Relaxed structures: amorphous Fe65P20Co15

A learned potential made each cell by melting and quenching, and DFT then relaxed it at 0 K.

A cell of the glass, with its volume free (Co15Fe63P19), relaxed in r2SCAN:
97
Lattice="10.4383 0 0 0 10.4383 0 0 0 10.4383" pbc="T T T"
Fe 5.567 5.473 0.012
Fe 2.977 4.2 0.167
P 6.342 1.031 0.353
Fe 4.988 8.266 0.424
Fe 9.768 7.665 0.548
Fe 1.912 7.965 0.61
Co 1.758 0.164 0.73
P 10.112 10 0.803
Fe 7.05 3.493 0.878
Fe 4.199 0.444 1.008
Fe 8.356 1.147 1.18
Fe 0.791 3.545 1.174
Fe 7.369 7.56 1.194
Fe 3.767 6.338 1.626
Fe 9.066 5.201 1.836
Co 4.628 4.066 1.922
Fe 6.338 9.778 1.9
Fe 0.979 6.136 2.021
Fe 2.846 2.396 2.108
P 9.142 2.948 2.137
Fe 6.648 5.581 2.326
Fe 3.44 8.958 2.307
Fe 8.805 9.362 2.39
Fe 5.712 1.882 2.508
Fe 0.039 1.147 2.583
Fe 0.815 8.867 2.564
P 2.18 0.321 2.81
P 9.337 7.189 2.798
Fe 5.434 7.644 2.939
P 2.529 4.63 2.976
Fe 7.957 0.923 3.54
Fe 0.364 3.778 3.537
P 5.906 3.88 3.733
Fe 2.584 7.145 3.651
Co 8.005 3.682 3.787
Fe 4.121 0.588 3.858
Fe 4.468 5.631 4.051
Fe 7.586 8.286 4.062
P 6.098 10.081 4.14
Fe 3.857 3.081 4.285
Fe 1.563 1.772 4.37
Co 0.146 7.86 4.532
Fe 8.545 5.988 4.657
Fe 9.872 10.154 4.662
Fe 2.184 9.674 4.872
Fe 4.307 8.381 4.959
P 6.183 6.769 5.146
Fe 6.18 2.015 5.163
Fe 9.428 2.106 5.214
Co 2.003 5.107 5.189
P 10.297 4.391 5.651
Fe 7.6 10.348 5.783
P 2.04 7.339 5.932
Fe 5.882 4.496 6.039
Fe 3.27 1.497 6.1
Co 8.217 3.941 6.246
Co 8.767 8.294 6.184
Fe 5.132 10.384 6.243
P 0.734 0.849 6.286
P 3.505 3.915 6.373
Fe 4.034 6.34 6.439
Fe 10.41 6.475 6.432
Co 1.275 3.017 6.647
Fe 0.599 9.008 6.8
P 7.632 1.922 6.952
Co 5.844 8.079 6.986
Fe 7.907 6.229 7.108
Co 3.24 8.922 7.139
Fe 9.302 0.104 7.626
Fe 5.458 2.247 7.643
Fe 9.641 2.543 7.828
Fe 2.153 5.153 7.894
P 7.511 9.189 7.869
P 3.919 0.51 8.121
Fe 9.767 4.972 8.122
P 5.981 6.031 8.105
Fe 3.151 2.694 8.344
Fe 1.598 0.834 8.373
Co 4.513 4.539 8.354
Fe 1.462 7.402 8.432
Fe 7.105 3.973 8.547
Fe 9.342 7.681 8.527
Fe 4.184 7.315 8.736
Fe 0.968 3.45 9.15
Co 7.656 1.725 9.187
Fe 5.676 9.941 9.195
Co 6.826 7.631 9.338
Fe 0.44 9.368 9.267
Fe 3.074 9.418 9.577
Fe 10.201 1.377 9.914
Fe 8.141 5.71 9.998
P 2.64 6.214 9.98
Co 0.378 5.668 10.138
Fe 8.112 9.7 10.068
Fe 4.954 2.747 10.206
Co 9.169 3.556 10.188
P 2.315 2.029 10.333

A cell of the glass, with its volume free (Co15Fe67P21), relaxed in r2SCAN:
103
Lattice="10.6273 0 0 0 10.6273 0 0 0 10.6273" pbc="T T T"
Fe 3.946 4.321 0.013
Fe 6.227 6.239 0.144
Co 0.243 1.698 0.431
Co 9.012 10.455 0.405
Fe 6.528 3.695 0.622
Fe 3.872 7.091 0.625
P 1.916 5.563 0.704
Fe 7.323 8.435 0.665
Fe 3.116 1.88 0.819
Co 1.521 7.828 0.823
Fe 5.606 1.48 0.961
Fe 9.808 3.849 0.976
Fe 9.79 8.113 0.981
Co 2.539 10.134 1.028
Fe 4.942 9.721 1.079
Fe 8.415 5.82 1.346
P 7.128 10.488 1.512
Fe 0.216 10.22 1.811
Co 8.273 1.759 1.86
P 4.855 5.494 1.854
Fe 1.332 3.777 2.105
Fe 0.165 6.075 2.168
Fe 4.657 3.323 2.333
Fe 6.018 7.584 2.559
Fe 3.443 8.455 2.638
Co 1.619 1.378 2.666
P 10.266 2.236 2.698
Co 6.737 5.06 2.717
Fe 2.77 6.072 2.721
Fe 8.678 9.624 2.935
Fe 4.026 0.559 2.953
P 6.79 2.854 3.06
Fe 8.568 7.217 3.202
Fe 0.629 8.252 3.253
P 1.987 10.019 3.409
Fe 9.518 4.451 3.499
Co 6.672 0.607 3.564
P 2.906 2.921 3.62
P 5.326 9.446 3.639
Fe 4.547 5.075 4.334
Fe 10.527 0.313 4.386
Fe 8.71 2.318 4.385
Fe 1.545 4.868 4.419
P 6.663 6.399 4.416
P 10.476 6.461 4.439
Fe 4.991 2.268 4.594
Fe 0.719 2.648 4.777
Fe 2.504 7.252 4.844
P 8.293 0.124 5.036
Fe 2.734 0.95 5.001
Fe 7.207 4.163 4.976
Fe 9.581 8.705 5.015
Fe 4.837 7.706 5.13
Fe 7.1 8.596 5.293
Co 1.385 9.392 5.52
Fe 8.564 6.311 5.625
Co 5.225 10.579 5.574
Fe 3.235 3.594 5.779
Fe 7.029 1.78 6.005
P 3.485 9.373 5.955
Fe 10.12 4.51 6.071
P 1.04 0.935 6.472
P 4.135 5.851 6.546
Fe 0.323 7.275 6.569
Fe 9.477 1.845 6.705
Co 1.975 5.543 6.68
Fe 6.379 6.126 6.684
Fe 5.497 3.438 6.807
P 8.699 8.154 7.05
Fe 3.466 1.521 7.244
Fe 1.309 3.178 7.189
Fe 7.983 4.089 7.208
Fe 7.619 10.244 7.237
Fe 10.27 9.929 7.323
Fe 2.825 7.696 7.367
P 5.634 0.892 7.636
Fe 4.968 9.21 7.745
Fe 2.098 9.906 7.878
Fe 9.117 6.157 8.045
Fe 3.546 4.316 8.202
P 0.521 5.248 8.197
Fe 7.345 2.196 8.529
Fe 6.897 7.773 8.505
Co 4.599 6.652 8.711
Fe 1.041 1.296 8.797
Fe 9.955 3.316 8.776
Fe 6.019 4.732 8.8
Fe 9.318 0.798 8.955
Fe 0.555 7.835 8.958
P 2.928 2.426 9.247
Fe 8.938 9.003 9.218
Fe 5.131 2.439 9.333
Co 2.287 6.206 9.274
Fe 3.993 0.239 9.599
Fe 6.676 10.482 9.581
Co 2.992 8.658 9.65
Fe 8.167 4.627 9.763
P 5.287 8.413 9.937
Fe 1.391 3.786 9.985
P 8.419 6.899 10.027
Co 0.656 9.905 10.015
Fe 10.489 5.82 10.329
P 8.509 2.339 10.44

A cell of the glass, with its volume free (Co15Fe63P19), relaxed in r2SCAN:
97
Lattice="10.4303 0 0 0 10.4303 0 0 0 10.4303" pbc="T T T"
Fe 2.924 5.76 0.014
Fe 3.448 2.21 0.097
Co 0.265 6.45 0.124
Co 10.403 9.131 0.202
Fe 2.269 8.277 0.329
Fe 5.207 6.285 0.538
P 9.904 0.877 0.611
Co 5.887 0.007 0.778
P 4.662 8.505 0.781
Fe 9.283 3.825 1.005
Fe 1.352 4.178 1.144
Fe 7.837 5.865 1.242
P 9.211 7.677 1.279
Fe 6.947 8.255 1.429
Fe 7.817 1.565 1.53
Fe 6.507 3.933 1.615
Fe 3.557 10.299 1.655
Fe 2.293 2.155 2.143
Fe 3.857 4.433 2.067
Fe 4.967 1.937 2.174
Co 3.562 7.296 2.261
Fe 0.778 7.97 2.323
Fe 9.064 9.869 2.33
Fe 1.137 10.353 2.259
Fe 9.992 5.653 2.425
P 1.928 5.92 2.353
Fe 10.279 2.177 2.551
Fe 5.874 6.299 2.904
Fe 6.712 10.229 3.103
Co 8.559 3.732 3.293
Fe 8.359 7.584 3.338
P 6.985 2.197 3.457
Fe 1.204 3.987 3.719
P 3.364 0.718 3.758
Fe 2.528 8.925 3.887
Fe 5.564 4.066 4.005
Co 3.353 2.964 4.166
P 4.476 7.674 4.217
Co 8.877 1.093 4.26
Fe 0.154 9.222 4.304
Fe 3.25 5.39 4.374
Fe 1.013 6.718 4.371
Fe 1.222 1.267 4.467
Fe 7.509 5.646 4.593
Fe 5.29 1.573 4.658
P 9.755 5.165 4.661
P 8.373 9.377 4.687
Fe 6.625 7.975 5.074
Fe 4.516 9.699 5.25
Fe 10.007 2.943 5.379
Co 7.39 2.849 5.525
Fe 5.108 6.168 5.716
Fe 9.182 7.265 5.655
Fe 6.895 0.075 5.891
Co 1.863 9.954 6.099
Fe 3.528 1.38 6.221
Fe 2.005 3.215 6.161
P 6.512 4.662 6.338
Fe 3.086 7.573 6.283
P 0.869 7.972 6.292
Co 4.567 3.649 6.407
Fe 0.828 5.315 6.41
Fe 9.763 9.855 6.517
P 0.596 1.305 6.743
Fe 8.798 4.68 6.723
P 3.146 5.28 6.719
P 5.882 1.801 6.797
Fe 8.55 1.563 7.185
Fe 5.409 8.362 7.154
Fe 7.243 6.533 7.413
Fe 7.738 8.912 7.44
P 3.531 9.686 7.442
Fe 0.005 3.189 7.95
Fe 9.974 6.863 7.952
Fe 2.307 1.303 8.25
Fe 6.851 3.53 8.286
Fe 4.845 5.788 8.296
Fe 1.995 6.537 8.317
Fe 6.437 0.37 8.531
Co 4.628 2.128 8.51
Fe 1.504 8.978 8.455
Fe 2.8 3.841 8.582
P 9.598 9.003 8.647
Co 10.292 0.619 8.802
Co 3.838 7.841 9.004
Fe 8.917 4.767 9.156
P 0.835 4.761 9.358
Fe 6.201 8.31 9.472
Fe 4.054 10.205 9.548
Fe 8.488 2.246 9.62
P 6.841 5.653 9.592
Co 8.402 7.438 9.664
Fe 0.852 2.505 10.109
Fe 8.061 10.054 10.102
Co 4.93 4.03 10.191
P 6.161 2.076 10.288
Fe 1.804 0.322 10.424

A cell of the glass, with its volume free (Co15Fe67P21), relaxed in r2SCAN:
103
Lattice="10.6347 0 0 0 10.6347 0 0 0 10.6347" pbc="T T T"
Fe 7.805 4.546 0.074
P 9.96 3.921 0.223
Fe 4.325 0.038 0.332
Fe 5.258 4.167 0.313
Fe 3.038 2.205 0.389
Fe 0.32 1.738 0.546
P 7.744 6.805 0.482
Fe 3.188 8.342 0.485
Fe 7.121 0.02 0.779
Fe 1.739 6.174 1.148
Fe 6.067 8.462 1.218
P 3.245 4.354 1.448
Fe 8.743 8.725 1.371
Fe 0.622 9.87 1.468
P 0.088 7.541 1.702
Fe 4.993 2.027 1.819
P 6.872 3.336 1.759
Fe 4.325 6.525 1.806
Fe 0.987 3.951 1.924
Co 6.553 5.65 1.904
Fe 9.116 2.991 2.034
Co 9.227 0.488 2.125
Fe 9.136 5.908 2.073
P 5.412 10.507 2.34
Fe 2.946 0.129 2.372
Fe 2.127 8.184 2.675
Co 2.902 2.694 2.92
Fe 0.583 1.643 3.025
Fe 5.048 4.239 3.113
Fe 7.135 1.472 3.189
Fe 4.509 8.599 3.202
Fe 7.301 9.668 3.303
Fe 7.148 7.312 3.374
Fe 2.854 5.398 3.549
P 10.073 4.353 3.556
Co 0.588 6.21 3.578
Fe 7.678 4.254 3.73
Fe 9.752 8.413 3.651
Co 0.847 10.145 3.81
P 4.995 6.497 4.11
Fe 9.235 0.102 4.542
Fe 9.313 2.451 4.496
Fe 5.169 0.11 4.631
Fe 8.777 6.132 4.561
Fe 2.414 1.054 4.681
Fe 4.408 2.442 4.72
Fe 1.467 3.509 4.684
P 1.758 7.638 4.873
Fe 3.056 9.426 5.072
P 6.092 3.841 5.184
Fe 5.817 8.498 5.412
P 7.27 10.3 5.543
Co 7.245 1.907 5.585
Co 8.411 8.388 5.629
Fe 4.06 4.725 5.692
Fe 0.426 1.438 5.875
Fe 10.075 4.552 5.875
Co 1.765 5.557 5.894
Fe 6.562 6.244 5.879
Fe 10.535 7.119 5.872
Fe 0.252 9.494 5.968
Fe 3.858 7.085 6.158
P 4.025 0.851 6.379
Fe 7.626 4.249 6.749
P 9.295 2.54 6.794
Fe 2.815 2.742 6.756
P 8.757 6.262 6.871
Fe 5.45 2.71 7.137
Fe 4.309 9.363 7.14
Co 2.054 0.109 7.263
Co 6.106 0.347 7.29
Fe 8.794 10.515 7.294
Fe 1.767 8.018 7.365
Fe 0.823 3.576 7.546
P 5.898 7.718 7.775
Fe 2.708 5.334 7.912
Fe 5.217 5.469 7.964
Co 0.213 5.996 8.027
Fe 9.526 8.155 7.993
Co 7.709 2.12 8.174
P 0.244 9.982 8.292
Fe 9.282 4.125 8.645
Fe 3.911 1.031 8.674
Fe 10.363 1.612 8.661
Fe 7.577 6.219 8.728
Co 3.811 7.48 8.69
Fe 4.013 3.497 8.906
P 6.615 3.892 8.925
P 1.942 2.191 8.983
P 7.381 0.188 9.15
P 3.271 9.543 9.117
Co 5.541 9.407 9.345
P 1.764 6.753 9.51
Fe 7.791 8.551 9.64
Fe 5.785 1.795 9.859
Fe 1.352 4.346 9.901
Fe 1.705 0.118 10.079
Fe 0.284 8.41 10.056
Co 3.555 5.599 10.226
Fe 5.62 6.78 10.176
Fe 9.517 10.419 10.189
Fe 9.961 6.217 10.318
Fe 8.398 2.03 10.563
